Relaxed point defects in ZrGeRu2 (Fm-3m)

Each is one defect in a periodic cell, named by the atoms that it adds and removes. Nearby atoms may have rearranged, and its site needn't be the most stable one. Unless it was free, the lattice is the bulk crystal's, which may come from another functional.

One interstitial Ru atom (Ge13Ru27Zr13, charge +2), loosely relaxed in r2SCAN+rVV10:
53
Lattice="9.3412 -3.1137 0 0 -9.3412 -3.1137 -3.1137 0 -9.3412" pbc="T T T"
Zr 6.183 -12.419 -12.438
Ru 4.68 -10.871 -10.89
Ru -1.581 -7.801 -10.896
Ru 1.588 -7.777 -10.888
Ru 4.693 -7.755 -10.911
Zr 0.033 -9.352 -9.359
Zr 6.224 -9.343 -9.363
Ge 0.003 -6.227 -9.399
Zr 3.114 -6.202 -9.364
Ge 6.227 -6.218 -9.378
Ge 3.11 -3.128 -9.388
Ge 3.137 -9.329 -9.331
Zr 0.007 -3.116 -9.271
Ru -1.583 -7.843 -7.851
Ru -1.572 -4.711 -7.862
Ru 4.639 -10.899 -7.78
Ru 1.555 -7.786 -7.831
Ru 4.678 -7.766 -7.819
Ru 1.516 -4.711 -7.799
Ru 4.694 -4.691 -7.812
Ru -1.533 -1.527 -7.801
Ru 1.576 -1.527 -7.802
Zr -0.164 -6.388 -6.388
Zr 3.126 -3.075 -6.388
Ge -0.007 -9.385 -6.256
Zr 6.326 -6.288 -6.319
Ge 3.143 -6.219 -6.262
Ge -0.012 -3.065 -6.252
Ge 6.189 -9.349 -6.238
Zr 3.116 -9.192 -6.229
Ge 6.259 -3.15 -6.242
Ru 1.102 -4.918 -4.927
Ru 4.982 -4.789 -4.771
Ru 7.735 -10.92 -4.682
Ru 1.478 -7.775 -4.701
Ru 4.713 -7.775 -4.691
Ru 7.749 -7.795 -4.695
Ru 7.884 -4.698 -4.695
Ru 1.635 -1.514 -4.655
Ru 4.754 -10.79 -4.563
Ru 2.924 -4.139 -4.119
Ge 3.111 -9.328 -3.097
Zr 6.275 -9.287 -3.089
Zr 3.122 -6.398 -3.081
Ge -0.043 -6.243 -3.095
Ge 6.303 -6.219 -3.131
Zr 0.044 -3.121 -3.131
Zr 6.24 -3.133 -3.14
Ge 3.157 -2.543 -2.665
Ru 4.635 -4.652 -1.597
Ru 7.805 -4.668 -1.578
Ru 1.606 -4.65 -1.549
Ru 1.482 -1.456 -1.48

One interstitial Ru atom (Ge13Ru27Zr13, charge +4), loosely relaxed in r2SCAN+rVV10:
53
Lattice="9.3412 -3.1137 0 0 -9.3412 -3.1137 -3.1137 0 -9.3412" pbc="T T T"
Ru 4.68 -10.87 -10.891
Ru -1.582 -7.81 -10.89
Ru 1.586 -7.783 -10.89
Ru 4.695 -7.739 -10.908
Zr 0.036 -9.362 -9.356
Zr 6.222 -9.34 -9.355
Ge 0.01 -6.229 -9.409
Zr 3.112 -6.203 -9.365
Ge 6.229 -6.212 -9.366
Ge 3.107 -3.125 -9.385
Ge 3.136 -9.328 -9.333
Zr 0.014 -3.116 -9.277
Ru -1.585 -7.86 -7.861
Ru -1.575 -4.713 -7.856
Ru 4.644 -10.906 -7.78
Ru 1.561 -7.801 -7.839
Ru 4.686 -7.769 -7.819
Ru 1.519 -4.717 -7.8
Ru 4.683 -4.684 -7.813
Ru -1.532 -1.54 -7.803
Ru 1.579 -1.522 -7.809
Zr -0.156 -6.409 -6.427
Zr 3.112 -3.07 -6.393
Ge -0.002 -9.381 -6.253
Zr 6.314 -6.284 -6.305
Ge 3.146 -6.221 -6.279
Ge 6.241 -3.141 -6.263
Ge -0.005 -3.046 -6.283
Ge 6.191 -9.34 -6.241
Zr 3.124 -9.192 -6.224
Ru 1.057 -4.952 -4.907
Ru 4.95 -4.763 -4.769
Ru 7.747 -10.905 -4.68
Ru 1.491 -7.761 -4.7
Ru 4.718 -7.761 -4.684
Ru 7.801 -7.792 -4.703
Ru 7.865 -4.706 -4.691
Ru 4.769 -10.784 -4.57
Ru 1.648 -1.529 -4.642
Ru 2.869 -4.142 -4.122
Zr 9.302 -12.424 -3.107
Ge 3.114 -9.334 -3.095
Zr 6.282 -9.274 -3.099
Zr 3.12 -6.401 -3.068
Ge 6.293 -6.223 -3.128
Zr 0.043 -3.101 -3.109
Zr 6.248 -3.125 -3.134
Ge -0.036 -6.278 -3.041
Ge 3.174 -2.544 -2.667
Ru 7.801 -4.662 -1.58
Ru 4.638 -4.647 -1.608
Ru 1.603 -4.642 -1.544
Ru 1.485 -1.454 -1.477

One interstitial Ru atom (Ge13Ru27Zr13, charge -2), loosely relaxed in r2SCAN+rVV10:
53
Lattice="9.3412 -3.1137 0 0 -9.3412 -3.1137 -3.1137 0 -9.3412" pbc="T T T"
Zr 6.154 -12.42 -12.432
Ru 4.672 -10.878 -10.877
Ru -1.579 -7.788 -10.92
Ru 1.571 -7.78 -10.914
Ru 4.672 -7.762 -10.907
Zr 0.033 -9.344 -9.372
Zr 6.221 -9.349 -9.371
Ge -0.001 -6.231 -9.407
Zr 3.092 -6.219 -9.363
Ge 6.194 -6.223 -9.399
Ge 3.116 -3.147 -9.386
Ge 3.123 -9.334 -9.326
Zr -0.002 -3.1 -9.257
Ru -1.593 -7.852 -7.859
Ru -1.55 -4.737 -7.884
Ru 4.64 -10.857 -7.78
Ru 1.545 -7.784 -7.825
Ru 4.682 -7.776 -7.836
Ru 1.535 -4.706 -7.812
Ru 4.679 -4.707 -7.833
Ru -1.535 -1.513 -7.809
Ru 1.57 -1.532 -7.797
Zr 6.33 -6.317 -6.362
Ge -0.039 -9.383 -6.262
Zr -0.104 -6.345 -6.342
Zr 3.119 -3.112 -6.335
Ge 6.213 -9.37 -6.247
Zr 3.11 -9.187 -6.214
Ge 3.115 -6.171 -6.194
Ge -0.005 -3.117 -6.233
Ge 6.268 -3.142 -6.245
Ru 1.183 -4.854 -4.833
Ru 5.056 -4.856 -4.839
Ru 7.782 -10.943 -4.697
Ru 1.491 -7.795 -4.674
Ru 4.705 -7.805 -4.69
Ru 7.71 -7.831 -4.724
Ru 7.9 -4.706 -4.727
Ru 1.618 -1.503 -4.651
Ru 4.886 -10.82 -4.576
Ru 3.106 -3.972 -4.006
Ge 3.109 -9.351 -3.163
Ge 6.3 -6.234 -3.157
Zr 0.01 -3.145 -3.157
Zr 6.22 -3.146 -3.169
Zr 6.282 -9.3 -3.085
Zr 3.122 -6.329 -3.136
Ge -0.042 -6.234 -3.136
Ge 3.11 -2.45 -2.517
Ru 1.581 -4.654 -1.553
Ru 4.634 -4.659 -1.572
Ru 7.725 -4.683 -1.593
Ru 1.329 -1.467 -1.482

One interstitial Ru atom (Ge13Ru27Zr13, charge -4), loosely relaxed in r2SCAN+rVV10:
53
Lattice="9.3412 -3.1137 0 0 -9.3412 -3.1137 -3.1137 0 -9.3412" pbc="T T T"
Ru 4.758 -10.823 -10.928
Ru -1.558 -7.77 -10.911
Ru 4.691 -7.756 -10.918
Ru 1.572 -7.741 -10.911
Ge 3.117 -3.165 -9.462
Ge 0.011 -6.23 -9.401
Ge 6.214 -6.21 -9.381
Zr -0.006 -9.302 -9.339
Ge 3.121 -9.256 -9.342
Zr 6.225 -9.324 -9.348
Zr 3.119 -6.207 -9.348
Zr 6.182 -3.11 -9.322
Zr -0.005 -3.116 -9.21
Ru -1.531 -4.74 -7.856
Ru 4.629 -10.728 -7.79
Ru -1.635 -7.834 -7.839
Ru 1.565 -7.746 -7.816
Ru 4.676 -7.732 -7.81
Ru 1.523 -4.719 -7.79
Ru 4.673 -4.69 -7.795
Ru -1.565 -1.504 -7.783
Ru 1.435 -1.415 -7.834
Zr 3.057 -2.915 -6.55
Zr -0.115 -6.357 -6.328
Zr 6.351 -6.328 -6.337
Ge -0.02 -9.384 -6.245
Ge 6.175 -9.371 -6.221
Zr 3.103 -9.247 -6.208
Ge 3.128 -6.177 -6.173
Ge 6.186 -3.163 -6.186
Ge 0.057 -3.138 -6.156
Ru 7.715 -10.957 -4.686
Ru 1.484 -7.858 -4.653
Ru 4.68 -7.864 -4.665
Ru 7.699 -7.859 -4.681
Ru 1.164 -5.02 -4.743
Ru 5.116 -5.046 -4.69
Ru 7.924 -4.713 -4.7
Ru 1.635 -1.381 -4.676
Ru 4.713 -10.856 -4.589
Ru 3.164 -3.795 -4.491
Zr 3.106 -6.216 -3.174
Zr 0.108 -3.148 -3.216
Zr 6.16 -3.145 -3.223
Ge 3.077 -9.263 -3.12
Zr 6.244 -9.333 -3.091
Ge -0.037 -6.269 -3.093
Ge 6.343 -6.29 -3.072
Ge 3.106 -2.83 -2.564
Ru 7.804 -4.686 -1.596
Ru 1.558 -4.668 -1.529
Ru 4.675 -4.674 -1.546
Ru 1.487 -1.511 -1.486

One interstitial Ru atom (Ge13Ru27Zr13, charge +3, atomic moments summing to 1 μB), loosely relaxed in r2SCAN+rVV10:
53
Lattice="9.3412 -3.1137 0 0 -9.3412 -3.1137 -3.1137 0 -9.3412" pbc="T T T"
Zr 6.186 -12.421 -12.443
Ru 4.681 -10.871 -10.891
Ru -1.58 -7.804 -10.895
Ru 1.586 -7.779 -10.889
Ru 4.695 -7.747 -10.908
Zr 0.034 -9.358 -9.358
Zr 6.221 -9.342 -9.358
Ge 0.006 -6.228 -9.407
Zr 3.113 -6.203 -9.365
Ge 6.228 -6.215 -9.371
Ge 3.111 -3.126 -9.387
Ge 3.136 -9.328 -9.332
Zr 0.01 -3.115 -9.271
Ru -1.585 -7.851 -7.858
Ru -1.574 -4.711 -7.859
Ru 4.64 -10.908 -7.781
Ru 1.559 -7.795 -7.836
Ru 4.681 -7.77 -7.817
Ru 1.516 -4.717 -7.802
Ru 4.689 -4.688 -7.815
Ru -1.534 -1.534 -7.801
Ru 1.577 -1.524 -7.806
Zr -0.161 -6.4 -6.412
Zr 3.118 -3.071 -6.399
Ge -0.002 -9.384 -6.254
Zr 6.318 -6.283 -6.31
Ge 3.146 -6.221 -6.271
Ge -0.011 -3.058 -6.268
Ge 6.25 -3.145 -6.257
Ge 6.191 -9.344 -6.239
Zr 3.12 -9.196 -6.225
Ru 1.079 -4.948 -4.912
Ru 4.962 -4.769 -4.772
Ru 7.744 -10.912 -4.679
Ru 1.487 -7.768 -4.7
Ru 4.716 -7.767 -4.687
Ru 7.773 -7.791 -4.699
Ru 7.876 -4.702 -4.693
Ru 4.764 -10.785 -4.564
Ru 1.643 -1.523 -4.647
Ru 2.888 -4.129 -4.126
Ge 3.112 -9.329 -3.096
Zr 6.281 -9.28 -3.092
Zr 3.123 -6.395 -3.075
Ge -0.042 -6.262 -3.063
Ge 6.297 -6.219 -3.131
Zr 0.044 -3.111 -3.119
Zr 6.247 -3.127 -3.138
Ge 3.172 -2.549 -2.656
Ru 7.803 -4.666 -1.579
Ru 4.636 -4.647 -1.604
Ru 1.601 -4.646 -1.545
Ru 1.485 -1.456 -1.479

One interstitial Ru atom (Ge13Ru27Zr13, charge +1, atomic moments summing to 1 μB), loosely relaxed in r2SCAN+rVV10:
53
Lattice="9.3412 -3.1137 0 0 -9.3412 -3.1137 -3.1137 0 -9.3412" pbc="T T T"
Zr 6.171 -12.421 -12.436
Ru 4.676 -10.872 -10.892
Ru -1.583 -7.8 -10.904
Ru 1.582 -7.778 -10.889
Ru 4.68 -7.759 -10.907
Zr 0.032 -9.348 -9.357
Zr 6.22 -9.346 -9.368
Ge 0 -6.231 -9.394
Zr 3.108 -6.201 -9.361
Ge 6.222 -6.221 -9.388
Ge 3.104 -3.131 -9.385
Ge 3.129 -9.333 -9.329
Zr 0.001 -3.119 -9.274
Ru -1.59 -7.842 -7.852
Ru -1.562 -4.725 -7.877
Ru 4.639 -10.886 -7.782
Ru 1.553 -7.78 -7.827
Ru 4.673 -7.771 -7.826
Ru 1.514 -4.706 -7.8
Ru 4.691 -4.694 -7.814
Ru -1.531 -1.526 -7.804
Ru 1.568 -1.533 -7.8
Zr -0.136 -6.356 -6.35
Zr 3.119 -3.086 -6.376
Ge -0.018 -9.376 -6.258
Zr 6.333 -6.31 -6.349
Ge 6.195 -9.358 -6.243
Zr 3.11 -9.188 -6.232
Ge 3.123 -6.204 -6.239
Ge -0.017 -3.086 -6.24
Ge 6.273 -3.139 -6.243
Ru 1.151 -4.856 -4.871
Ru 5.054 -4.825 -4.808
Ru 7.727 -10.923 -4.683
Ru 1.473 -7.78 -4.693
Ru 4.703 -7.78 -4.696
Ru 7.719 -7.811 -4.702
Ru 7.895 -4.696 -4.698
Ru 1.624 -1.524 -4.66
Ru 4.747 -10.795 -4.566
Ru 3.067 -4.123 -4.094
Ge 3.107 -9.324 -3.099
Zr 6.264 -9.294 -3.087
Zr 3.115 -6.387 -3.091
Ge -0.053 -6.232 -3.121
Ge 6.311 -6.229 -3.133
Zr 0.025 -3.129 -3.139
Zr 6.234 -3.134 -3.145
Ge 3.125 -2.525 -2.657
Ru 1.596 -4.657 -1.564
Ru 4.637 -4.654 -1.587
Ru 7.791 -4.667 -1.574
Ru 1.468 -1.45 -1.477

One interstitial Ru atom (Ge13Ru27Zr13, charge -1, atomic moments summing to 1 μB), loosely relaxed in r2SCAN+rVV10:
53
Lattice="9.3412 -3.1137 0 0 -9.3412 -3.1137 -3.1137 0 -9.3412" pbc="T T T"
Zr 6.162 -12.418 -12.433
Ru 4.673 -10.874 -10.887
Ru -1.579 -7.788 -10.911
Ru 1.572 -7.774 -10.901
Ru 4.672 -7.76 -10.907
Zr 0.035 -9.343 -9.362
Zr 6.216 -9.349 -9.368
Ge 0.001 -6.229 -9.398
Zr 3.103 -6.206 -9.362
Ge 6.211 -6.221 -9.394
Ge 3.107 -3.143 -9.384
Ge 3.126 -9.333 -9.327
Zr -0.004 -3.116 -9.26
Ru -1.598 -7.85 -7.856
Ru -1.554 -4.74 -7.887
Ru 4.642 -10.868 -7.779
Ru 1.555 -7.777 -7.829
Ru 4.675 -7.772 -7.831
Ru 1.523 -4.701 -7.81
Ru 4.686 -4.696 -7.831
Ru -1.529 -1.513 -7.805
Ru 1.57 -1.536 -7.797
Zr 6.336 -6.318 -6.362
Zr 3.119 -3.104 -6.353
Ge -0.027 -9.376 -6.259
Zr -0.121 -6.347 -6.342
Ge 6.198 -9.365 -6.243
Zr 3.108 -9.186 -6.228
Ge 3.119 -6.176 -6.207
Ge -0.01 -3.115 -6.233
Ge 6.276 -3.141 -6.244
Ru 1.158 -4.863 -4.845
Ru 5.088 -4.855 -4.839
Ru 7.736 -10.936 -4.687
Ru 1.475 -7.793 -4.682
Ru 4.693 -7.798 -4.691
Ru 7.699 -7.83 -4.71
Ru 7.914 -4.703 -4.711
Ru 1.62 -1.509 -4.655
Ru 4.781 -10.807 -4.562
Ru 3.109 -4.044 -4.072
Zr 0.023 -3.142 -3.151
Zr 6.225 -3.145 -3.16
Ge 3.106 -9.311 -3.114
Zr 6.266 -9.299 -3.085
Zr 3.115 -6.338 -3.121
Ge -0.051 -6.228 -3.131
Ge 6.309 -6.232 -3.148
Ge 3.108 -2.509 -2.602
Ru 1.583 -4.657 -1.554
Ru 4.64 -4.66 -1.573
Ru 7.771 -4.674 -1.584
Ru 1.427 -1.45 -1.471

One interstitial Ru atom (Ge13Ru27Zr13, charge -3, atomic moments summing to 1 μB), loosely relaxed in r2SCAN+rVV10:
53
Lattice="9.3412 -3.1137 0 0 -9.3412 -3.1137 -3.1137 0 -9.3412" pbc="T T T"
Ru 4.665 -10.88 -10.871
Ru -1.585 -7.792 -10.918
Ru 1.571 -7.779 -10.918
Ru 4.672 -7.763 -10.909
Zr 0.032 -9.342 -9.376
Zr 6.221 -9.35 -9.373
Ge -0.001 -6.227 -9.414
Zr 3.091 -6.223 -9.363
Ge 6.187 -6.223 -9.4
Ge 3.12 -3.146 -9.382
Ge 3.12 -9.336 -9.326
Zr -0.003 -3.095 -9.258
Zr 6.147 -3.083 -9.313
Ru -1.592 -7.854 -7.862
Ru -1.546 -4.74 -7.883
Ru 4.651 -10.841 -7.778
Ru 1.537 -7.784 -7.828
Ru 4.685 -7.774 -7.836
Ru 1.541 -4.697 -7.823
Ru 4.672 -4.707 -7.836
Ru -1.538 -1.511 -7.808
Ru 1.567 -1.529 -7.791
Zr 6.333 -6.321 -6.365
Ge -0.045 -9.385 -6.259
Zr -0.097 -6.346 -6.347
Zr 3.111 -3.12 -6.311
Ge 6.222 -9.371 -6.246
Zr 3.113 -9.172 -6.222
Ge 3.112 -6.158 -6.18
Ge 0.006 -3.118 -6.232
Ge 6.259 -3.146 -6.245
Ru 5.059 -4.867 -4.855
Ru 1.177 -4.871 -4.848
Ru 7.796 -10.948 -4.701
Ru 1.496 -7.814 -4.666
Ru 4.708 -7.813 -4.686
Ru 7.713 -7.835 -4.72
Ru 7.899 -4.711 -4.733
Ru 4.926 -10.826 -4.585
Ru 1.609 -1.496 -4.646
Ru 3.116 -3.943 -3.966
Ge 3.111 -9.366 -3.181
Ge 6.29 -6.236 -3.159
Zr 0.011 -3.155 -3.169
Zr 6.216 -3.154 -3.182
Zr 6.284 -9.302 -3.082
Zr 3.113 -6.313 -3.143
Ge -0.033 -6.241 -3.14
Ge 3.113 -2.404 -2.5
Ru 4.644 -4.658 -1.558
Ru 7.715 -4.689 -1.604
Ru 1.569 -4.645 -1.542
Ru 1.295 -1.478 -1.487

One interstitial Zr atom (Ge13Ru26Zr14, charge +2, atomic moments summing to 1.8 μB), loosely relaxed in r2SCAN+rVV10:
53
Lattice="9.3412 -3.1137 0 0 -9.3412 -3.1137 -3.1137 0 -9.3412" pbc="T T T"
Zr 6.152 -12.415 -12.428
Ru 4.677 -10.852 -10.89
Ru -1.591 -7.816 -10.889
Ru 1.585 -7.795 -10.874
Ru 4.698 -7.741 -10.901
Zr 6.217 -9.336 -9.357
Ge 0.003 -6.227 -9.39
Zr 3.11 -6.207 -9.359
Ge 6.215 -6.213 -9.38
Ge 3.103 -3.142 -9.403
Zr 0.019 -9.352 -9.336
Ge 3.128 -9.325 -9.314
Zr 0.002 -3.121 -9.283
Ru -1.548 -4.721 -7.873
Ru 4.646 -10.897 -7.783
Ru -1.62 -7.843 -7.844
Ru 1.546 -7.779 -7.827
Ru 4.677 -7.764 -7.822
Ru 1.509 -4.702 -7.83
Ru 4.685 -4.697 -7.825
Ru -1.535 -1.534 -7.8
Ru 1.563 -1.516 -7.807
Zr -0.147 -6.369 -6.362
Zr 6.345 -6.326 -6.351
Zr 3.103 -3.048 -6.449
Ge 3.119 -6.19 -6.253
Ge -0.004 -3.06 -6.254
Ge 6.256 -3.117 -6.271
Ge -0.03 -9.362 -6.244
Ge 6.199 -9.35 -6.238
Zr 3.112 -9.158 -6.233
Ru 1.14 -4.914 -4.937
Ru 5.076 -4.864 -4.871
Ru 7.73 -10.92 -4.681
Ru 1.472 -7.795 -4.683
Ru 4.715 -7.788 -4.692
Ru 7.738 -7.784 -4.677
Ru 7.893 -4.685 -4.667
Ru 1.631 -1.528 -4.638
Ru 4.787 -10.767 -4.537
Zr 3.07 -4.137 -4.09
Ge 3.1 -9.343 -3.091
Zr 6.286 -9.27 -3.079
Zr 3.113 -6.469 -3.052
Ge -0.031 -6.24 -3.102
Ge 6.303 -6.241 -3.109
Zr 0.042 -3.126 -3.141
Zr 6.211 -3.132 -3.144
Ge 3.126 -2.413 -2.595
Ru 1.58 -4.666 -1.562
Ru 4.656 -4.674 -1.6
Ru 7.778 -4.663 -1.576
Ru 1.426 -1.432 -1.447

One interstitial Zr atom (Ge13Ru26Zr14, charge +4), loosely relaxed in r2SCAN+rVV10:
53
Lattice="9.3412 -3.1137 0 0 -9.3412 -3.1137 -3.1137 0 -9.3412" pbc="T T T"
Zr 6.137 -12.39 -12.415
Ru 4.681 -10.817 -10.912
Ru -1.559 -7.778 -10.92
Ru 1.558 -7.771 -10.902
Ru 4.706 -7.739 -10.91
Ge 3.105 -3.148 -9.453
Zr 6.233 -9.334 -9.372
Ge 0.007 -6.241 -9.399
Zr 3.105 -6.227 -9.369
Ge 6.196 -6.226 -9.365
Zr 0.006 -9.345 -9.337
Ge 3.123 -9.316 -9.331
Zr -0.003 -3.136 -9.118
Ru 4.672 -10.93 -7.856
Ru -1.601 -7.83 -7.841
Ru 1.562 -7.818 -7.819
Ru 4.667 -7.809 -7.819
Ru -1.556 -4.75 -7.844
Ru 1.529 -4.744 -7.807
Ru 4.682 -4.728 -7.831
Ru -1.564 -1.511 -7.778
Ru 1.564 -1.488 -7.815
Zr 3.119 -3.045 -6.572
Zr 3.114 -9.299 -6.252
Zr -0.109 -6.359 -6.334
Ge 3.122 -6.274 -6.267
Zr 6.327 -6.346 -6.35
Ge 6.262 -3.098 -6.276
Ge -0.043 -9.356 -6.247
Ge 6.205 -9.368 -6.248
Ge -0.02 -3.063 -6.2
Ru 1.25 -4.883 -4.91
Ru 5.027 -4.881 -4.883
Ru 7.732 -10.909 -4.688
Ru 1.511 -7.806 -4.702
Ru 4.693 -7.805 -4.712
Ru 7.778 -7.783 -4.686
Ru 7.847 -4.684 -4.673
Ru 1.597 -1.583 -4.691
Ru 4.792 -10.775 -4.542
Zr 3.148 -3.836 -4.16
Ge 3.099 -9.308 -3.09
Zr 6.285 -9.255 -3.098
Zr 3.113 -6.39 -3.13
Ge -0.008 -6.226 -3.124
Ge 6.291 -6.249 -3.103
Zr 0.03 -3.115 -3.129
Zr 6.217 -3.121 -3.149
Ge 3.046 -2.595 -2.258
Ru 7.764 -4.66 -1.579
Ru 1.602 -4.633 -1.561
Ru 4.626 -4.644 -1.608
Ru 1.372 -1.402 -1.403

One interstitial Zr atom (Ge13Ru26Zr14, charge -2), loosely relaxed in r2SCAN+rVV10:
53
Lattice="9.3412 -3.1137 0 0 -9.3412 -3.1137 -3.1137 0 -9.3412" pbc="T T T"
Zr 6.127 -12.403 -12.408
Ru 4.664 -10.815 -10.905
Ru -1.604 -7.793 -10.881
Ru 1.587 -7.792 -10.871
Ru 4.667 -7.735 -10.924
Zr 6.196 -9.331 -9.37
Ge 0.015 -6.237 -9.374
Ge 6.181 -6.205 -9.423
Ge 3.08 -3.151 -9.399
Zr 0.009 -9.336 -9.336
Ge 3.116 -9.301 -9.318
Zr 3.08 -6.19 -9.347
Zr -0.019 -3.098 -9.243
Ru -1.504 -4.795 -7.92
Ru 4.674 -4.692 -7.869
Ru 4.61 -10.79 -7.769
Ru -1.613 -7.822 -7.835
Ru 1.527 -7.771 -7.799
Ru 4.646 -7.745 -7.846
Ru 1.506 -4.697 -7.767
Ru -1.527 -1.499 -7.794
Ru 1.549 -1.5 -7.797
Zr 6.425 -6.42 -6.486
Zr 3.106 -3.028 -6.428
Zr -0.103 -6.322 -6.283
Ge -0.05 -9.354 -6.245
Ge 6.168 -9.388 -6.244
Zr 3.084 -9.181 -6.221
Ge 3.121 -6.161 -6.198
Ge 0.036 -3.092 -6.197
Ge 6.199 -3.102 -6.203
Ru 5.295 -5.083 -5.024
Ru 1.271 -4.829 -4.808
Ru 7.703 -10.927 -4.69
Ru 4.683 -7.852 -4.713
Ru 1.445 -7.792 -4.653
Ru 7.728 -7.809 -4.697
Ru 7.947 -4.682 -4.683
Ru 1.624 -1.541 -4.665
Ru 4.713 -10.831 -4.573
Zr 3.484 -4.149 -4.162
Zr 0.028 -3.127 -3.151
Zr 6.182 -3.143 -3.159
Ge 3.102 -9.322 -3.103
Zr 6.246 -9.294 -3.112
Ge -0.034 -6.196 -3.126
Ge 6.254 -6.208 -3.076
Zr 3.102 -6.416 -3.048
Ge 2.971 -2.53 -2.617
Ru 1.582 -4.656 -1.576
Ru 7.763 -4.666 -1.586
Ru 4.593 -4.625 -1.486
Ru 1.403 -1.403 -1.43

One interstitial Zr atom (Ge13Ru26Zr14, charge -4), loosely relaxed in r2SCAN+rVV10:
53
Lattice="9.3412 -3.1137 0 0 -9.3412 -3.1137 -3.1137 0 -9.3412" pbc="T T T"
Ru 4.719 -10.922 -10.94
Ru -1.609 -7.83 -10.922
Ru 1.587 -7.769 -10.892
Ru 4.716 -7.75 -10.772
Zr 0.002 -9.326 -9.38
Ge -0.02 -6.213 -9.431
Zr 3.074 -6.207 -9.374
Ge 3.083 -3.1 -9.395
Ge 3.1 -9.361 -9.3
Zr 6.185 -9.389 -9.329
Ge 6.276 -6.223 -9.347
Zr 0.018 -3.093 -9.287
Ru 4.559 -11.014 -7.866
Ru -1.656 -7.872 -7.886
Ru 1.54 -7.776 -7.853
Ru 1.518 -4.702 -7.924
Ru 4.693 -4.702 -7.864
Ru 4.668 -7.755 -7.79
Ru -1.607 -4.697 -7.826
Ru -1.539 -1.548 -7.801
Ru 1.56 -1.514 -7.719
Zr -0.221 -6.433 -6.437
Zr 3.119 -3.134 -6.402
Ge 0.033 -9.402 -6.259
Ge 3.193 -6.201 -6.255
Zr 6.26 -6.227 -6.277
Ge 6.196 -3.163 -6.276
Ge 6.159 -9.362 -6.218
Zr 3.149 -9.284 -6.237
Ge 0.111 -3.102 -6.176
Ru 1.255 -5.164 -5.17
Ru 7.778 -7.801 -4.791
Ru 7.836 -10.956 -4.676
Ru 1.553 -7.919 -4.729
Ru 4.702 -7.693 -4.713
Ru 4.79 -4.679 -4.73
Ru 7.816 -4.665 -4.725
Ru 1.533 -1.434 -4.687
Ru 5.044 -10.456 -4.233
Zr 2.401 -3.788 -3.79
Ge 0.121 -6.176 -3.151
Ge 6.182 -6.166 -3.181
Ge 3.099 -9.366 -3.126
Zr 3.103 -6.376 -3.143
Zr -0.158 -3.142 -3.134
Zr 6.268 -3.114 -3.115
Zr 6.462 -9.147 -2.984
Ge 3.82 -2.415 -2.442
Ru 4.549 -4.723 -1.701
Ru 1.508 -1.684 -1.671
Ru 7.752 -4.686 -1.571
Ru 1.511 -4.713 -1.43
Zr 0.016 -0.036 -0.056

One interstitial Zr atom (Ge13Ru26Zr14, charge +3, atomic moments summing to 0.9 μB), loosely relaxed in r2SCAN+rVV10:
53
Lattice="9.3412 -3.1137 0 0 -9.3412 -3.1137 -3.1137 0 -9.3412" pbc="T T T"
Zr 6.152 -12.414 -12.429
Ru 4.668 -10.858 -10.882
Ru -1.583 -7.82 -10.889
Ru 1.571 -7.802 -10.868
Ru 4.702 -7.744 -10.898
Zr 6.215 -9.341 -9.357
Ge 0 -6.229 -9.39
Zr 3.112 -6.21 -9.364
Ge 6.216 -6.214 -9.384
Ge 3.108 -3.141 -9.399
Zr 0.013 -9.364 -9.334
Ge 3.124 -9.333 -9.315
Zr 0.003 -3.12 -9.301
Ru -1.548 -4.714 -7.881
Ru 4.637 -10.893 -7.776
Ru -1.625 -7.847 -7.842
Ru 1.54 -7.783 -7.834
Ru 4.677 -7.766 -7.825
Ru 1.514 -4.697 -7.832
Ru 4.682 -4.697 -7.821
Ru -1.536 -1.541 -7.803
Ru 1.578 -1.526 -7.81
Zr -0.148 -6.363 -6.365
Zr 6.346 -6.33 -6.353
Zr 3.099 -3.056 -6.435
Ge 3.119 -6.196 -6.28
Ge -0.009 -3.059 -6.273
Ge 6.249 -3.116 -6.277
Ge -0.04 -9.358 -6.239
Ge 6.204 -9.35 -6.244
Zr 3.107 -9.14 -6.233
Ru 1.164 -4.906 -4.946
Ru 5.055 -4.88 -4.877
Ru 7.735 -10.919 -4.681
Ru 1.476 -7.782 -4.684
Ru 4.719 -7.785 -4.688
Ru 7.758 -7.782 -4.681
Ru 7.869 -4.689 -4.668
Ru 1.614 -1.529 -4.633
Ru 4.807 -10.754 -4.532
Zr 3.081 -4.128 -4.043
Ge 3.099 -9.352 -3.085
Zr 6.295 -9.264 -3.076
Ge 6.303 -6.251 -3.098
Ge -0.025 -6.243 -3.096
Zr 0.04 -3.123 -3.136
Zr 6.204 -3.13 -3.139
Zr 3.114 -6.481 -3.049
Ge 3.145 -2.353 -2.608
Ru 1.573 -4.677 -1.564
Ru 4.66 -4.683 -1.599
Ru 7.779 -4.662 -1.576
Ru 1.422 -1.429 -1.449
